Relaxed structures from a DFT study of these cases:
- the reaction Y* + F* + H(Me2amd)(g) → Y(Me2amd)* + HF(g) (Me2amd = N,N'-dimethylacetamidinate) at a top Y atom (originally bonded to 8 F) on YF3(010)
- the reaction Y(Me2amd)* + 2 F* → Y vacancy + YF2(Me2amd)(g) (Me2amd = N,N'-dimethylacetamidinate) at a top Y atom (originally bonded to 8 F) on YF3(010)
- the reaction Y* + 3 F* → Y vacancy + YF3(g) at a top Y atom (originally bonded to 8 F) on YF3(010)
- the reaction Y* + 3 F* + H(Me2amd)(g) → Y vacancy + YF2(Me2amd)(g) + HF(g) (Me2amd = N,N'-dimethylacetamidinate) at a top Y atom (originally bonded to 8 F) on YF3(010)
- the etch reaction YF3(s) + H(Me2amd)(g) → YF2(Me2amd)(g) + HF(g) (Me2amd = N,N'-dimethylacetamidinate) of bulk YF3 (Pnma)
- a top Y atom (originally bonded to 8 F) carrying 1 Me2amd (the surface has 1 F fewer; Me2amd = N,N'-dimethylacetamidinate) on YF3(010)

They can include metastable forms and reference structures, such as a clean host or a free molecule. Learned potentials proposed many of the starting structures, and made any amorphous part.

A molecule (C4F2H9N2Y), relaxed in r2SCAN+rVV10:
18
C4F2H9N2Y
Y 1.717 1.679 -0.669
F 1.721 3.541 0.075
F 3.18 1.253 -1.972
N -0.325 0.676 -0.996
C -1.531 0.624 -1.792
C -0.15 -0.14 0.047
C -1.169 -1.157 0.475
N 1.003 -0.008 0.713
C 1.277 -0.847 1.857
H -1.677 -0.348 -2.276
H -2.432 0.852 -1.211
H -1.462 1.37 -2.583
H -1.469 -0.971 1.507
H -0.729 -2.156 0.452
H -2.053 -1.15 -0.154
H 2.261 -0.601 2.252
H 0.555 -0.702 2.669
H 1.284 -1.914 1.606
